Relaxed structures from a DFT study of the gas-phase reaction Si(CH3)2(N(CH3)2)2 + Si(CH3)(OSiH3)3 → Si(CH3)3(N(CH3)2) + Si(OSiH3)3(N(CH3)2); second reactant: a molecular model of a methyl, surface modeled: a low-k organosilicate

They can include metastable forms and fragments. Learned potentials proposed many of the starting structures.

The products' complex (7 C, 30 H, 2 N, 3 O and 5 Si atoms, singlet), relaxed in ωB97X-D3(BJ):
47
pbc="F F F"
C 1.255 -0.965 3.353
H 0.759 -1.942 3.496
H 0.623 -0.2 3.83
H 2.222 -0.996 3.893
N 1.413 -0.679 1.934
C 2.271 -1.659 1.283
H 2.274 -1.502 0.195
H 1.889 -2.678 1.47
H 3.319 -1.626 1.645
Si 1.68 1.012 1.544
C 2.237 1.17 -0.232
H 3.242 0.747 -0.387
H 2.284 2.238 -0.499
H 1.546 0.674 -0.926
C 3.033 1.71 2.644
H 3.265 2.75 2.362
H 3.962 1.124 2.553
H 2.738 1.711 3.706
N -2.914 -0.458 -1.91
C -3.328 -1.767 -2.38
H -4.097 -1.673 -3.168
H -3.749 -2.385 -1.565
H -2.475 -2.31 -2.812
C -3.989 0.327 -1.331
H -4.441 -0.177 -0.454
H -3.615 1.309 -1.009
H -4.791 0.495 -2.073
C 0.118 1.992 1.832
H 0.333 3.066 1.707
H -0.663 1.718 1.108
H -0.283 1.848 2.847
Si -1.281 -0.106 -1.637
O -1.113 1.502 -1.491
Si -0.444 2.788 -2.251
H -1.472 3.467 -3.081
H 0.684 2.362 -3.116
H 0.05 3.736 -1.221
O -0.376 -0.66 -2.877
Si 0.77 -1.83 -2.99
H 0.313 -3.071 -2.312
H 0.992 -2.11 -4.43
H 2.046 -1.385 -2.377
O -0.646 -0.79 -0.297
Si -1.227 -1.507 1.064
H -1.411 -0.567 2.192
H -0.416 -2.685 1.443
H -2.588 -2.019 0.723
